Relaxed structures: Fm-3m ZrO2(111) on Pn-3m Cu2O(111)

3 cells of ZrO2(111) on 1 of Cu2O(111), with [11-2] along [10-1]; the film is strained by −3.6% and −3.6% in the plane and +4.4% along its normal. The learned potential PET-MAD placed the film on the substrate, for up to three pairs of terminations. DFT then relaxed up to 6 Å on each side of the interface, with the rest of the substrate held and the rest of the film rigid, and the same atoms of each slab alone.

The strained slab of Fm-3m ZrO2(111) alone (42 O and 21 Zr atoms), relaxed in r2SCAN+rVV10:
63
Lattice="5.996 0 0 -2.998 5.1927 0 0 0 33.6" pbc="T T F"
O 4.423 0.051 6.778
O 1.425 1.782 6.778
O -1.573 3.513 6.778
Zr 0.425 0.051 7.638
Zr 3.423 1.782 7.638
Zr 0.425 3.512 7.639
O 2.424 0.051 8.432
O -0.574 1.782 8.432
O 2.424 3.513 8.432
O 0.425 0.051 9.867
O 3.423 1.782 9.867
O 0.425 3.513 9.868
Zr 2.424 0.051 10.665
Zr -0.574 1.782 10.666
Zr 2.424 3.513 10.666
O 4.423 0.051 11.462
O 1.425 1.782 11.462
O -1.573 3.513 11.462
O 2.424 0.052 12.946
O -0.574 1.782 12.946
O 2.424 3.513 12.946
Zr 4.423 0.051 13.737
Zr 1.425 1.782 13.737
Zr -1.573 3.513 13.737
O 0.425 0.051 14.526
O 3.423 1.782 14.526
O 0.426 3.513 14.526
O 4.423 0.052 16.009
O 1.425 1.782 16.009
O -1.573 3.513 16.009
Zr 0.426 0.051 16.8
Zr 3.424 1.782 16.8
Zr 0.426 3.513 16.8
O 2.424 0.051 17.589
O -0.574 1.782 17.589
O 2.424 3.513 17.589
O 0.425 0.052 19.072
O 3.423 1.782 19.072
O 0.425 3.513 19.072
Zr 2.424 0.051 19.863
Zr -0.574 1.782 19.863
Zr 2.424 3.513 19.863
O 4.423 0.051 20.652
O 1.425 1.782 20.652
O -1.573 3.513 20.652
O 2.427 0.05 22.129
O -0.571 1.781 22.129
O 2.427 3.511 22.129
Zr 4.423 0.049 22.917
Zr 1.425 1.78 22.917
Zr -1.573 3.511 22.917
O 0.429 0.049 23.712
O 3.427 1.78 23.712
O 0.429 3.511 23.712
O 4.425 0.051 25.142
O 1.427 1.782 25.142
O -1.571 3.513 25.142
Zr 0.425 0.048 25.938
Zr 3.424 1.778 25.938
Zr 0.425 3.509 25.938
O 2.427 0.052 26.802
O -0.571 1.783 26.802
O 2.427 3.514 26.802
